Relaxed structures: P63/mmc WSe2(0001) on P-3m1 Ba5Nb4O15(0001)

3 cells of WSe2(0001) on 1 of Ba5Nb4O15(0001), with [01-10] along [11-20]; the film is strained by +1.3% and +1.3% in the plane and −0.3% along its normal. The learned potential PET-MAD placed the film on the substrate, for up to three pairs of terminations. DFT then relaxed up to 6 Å on each side of the interface, with the rest of the substrate held and the rest of the film rigid, and the same atoms of each slab alone.

The interface (10 Ba, 8 Nb, 30 O, 24 Se and 12 W atoms), relaxed in r2SCAN+rVV10:
84
Lattice="5.789 0 0 -2.8945 5.0134 0 0 0 61.44" pbc="T T F"
Ba 0.001 3.347 6.949
O 1.411 0.825 7.205
O 4.366 0.81 7.208
O 2.9 3.378 7.209
Nb 0 0.001 8.023
Ba 2.894 1.672 9.265
O -0.001 1.716 9.518
O -1.408 4.158 9.517
O 1.41 4.155 9.519
Nb 0 3.344 10.563
Ba 0 0 11.795
O 2.894 0 11.795
O -1.447 2.507 11.795
O 1.447 2.507 11.795
Nb 2.894 1.671 13.033
O 1.469 0.848 14.057
O 4.32 0.848 14.057
O 2.894 3.317 14.057
Ba 0 3.342 14.251
Nb 0 0 15.528
O 0 1.647 16.356
O -1.469 4.19 16.356
O 1.468 4.19 16.356
Ba 2.894 1.671 16.833
Ba 0 3.342 18.509
O 1.426 0.823 18.987
O 4.363 0.823 18.987
O 2.894 3.367 18.987
Nb 0 0 19.814
Ba 2.894 1.671 21.091
O 0 1.696 21.286
O -1.426 4.165 21.286
O 1.426 4.165 21.286
Nb 0 3.342 22.31
Ba 0 0 23.548
O 2.894 0 23.548
O -1.447 2.507 23.548
O 1.447 2.507 23.548
Nb 2.894 1.671 24.771
O 4.282 0.811 25.822
O 1.456 0.9 25.822
O 2.945 3.302 25.822
Ba 0 3.342 26.068
Nb 0 0 27.311
O -0.183 1.627 28.134
O 1.577 4.042 28.134
O -1.395 4.359 28.134
Ba 2.894 1.671 28.363
Se 0.955 1.673 31.36
Se -1.929 3.35 31.36
Se 0.965 5.009 31.36
W 5.786 0.002 33.01
W 2.891 1.673 33.014
W -0.003 3.344 33.009
Se 3.857 0.001 34.662
Se 0.96 1.673 34.662
Se -1.932 3.345 34.662
Se 5.786 0.001 37.905
Se 2.892 1.672 37.905
Se -0.003 3.343 37.905
W 3.855 0.002 39.558
W 0.961 1.673 39.558
W 3.855 3.344 39.558
Se 5.786 0.002 41.21
Se 2.891 1.673 41.21
Se -0.003 3.344 41.21
Se 3.863 0.012 44.428
Se 0.969 1.683 44.428
Se -1.926 3.354 44.428
W 0.005 0.011 46.08
W 2.899 1.682 46.08
W 0.005 3.353 46.08
Se 3.864 0.011 47.733
Se 0.969 1.682 47.733
Se -1.925 3.353 47.733
Se 0.011 0.006 51.059
Se 2.906 1.677 51.059
Se 0.011 3.348 51.059
W 3.87 0.007 52.705
W 0.975 1.679 52.705
W -1.919 3.35 52.705
Se 0.013 0.007 54.353
Se 2.908 1.679 54.353
Se 0.013 3.35 54.353

The strained slab of P63/mmc WSe2(0001) alone (24 Se and 12 W atoms), relaxed in r2SCAN+rVV10:
36
Lattice="5.789 0 0 -2.8945 5.0134 0 0 0 38.4" pbc="T T F"
Se 3.85 0.006 7.69
Se 0.956 1.678 7.69
Se 3.85 3.349 7.69
W 5.78 0.006 9.34
W 2.885 1.678 9.34
W -0.009 3.349 9.34
Se 3.85 0.006 10.991
Se 0.956 1.677 10.991
Se 3.85 3.349 10.991
Se 2.88 1.669 14.285
Se -0.015 3.34 14.285
Se 2.88 5.011 14.285
W 0.949 1.669 15.938
W 3.844 3.34 15.938
W 0.949 5.012 15.938
Se 2.879 1.669 17.59
Se -0.015 3.341 17.59
Se 2.879 5.012 17.59
Se 3.851 0.008 20.808
Se 0.957 1.679 20.808
Se 3.851 3.35 20.808
W 5.782 0.007 22.46
W 2.888 1.679 22.46
W -0.007 3.35 22.46
Se 3.852 0.007 24.113
Se 0.958 1.678 24.113
Se 3.852 3.349 24.113
Se -0.001 0.002 27.439
Se 2.894 1.674 27.439
Se 0 3.345 27.439
W 3.858 0.004 29.085
W 0.963 1.675 29.085
W -1.931 3.346 29.085
Se 0.001 0.004 30.734
Se 2.896 1.675 30.734
Se 0.001 3.346 30.734
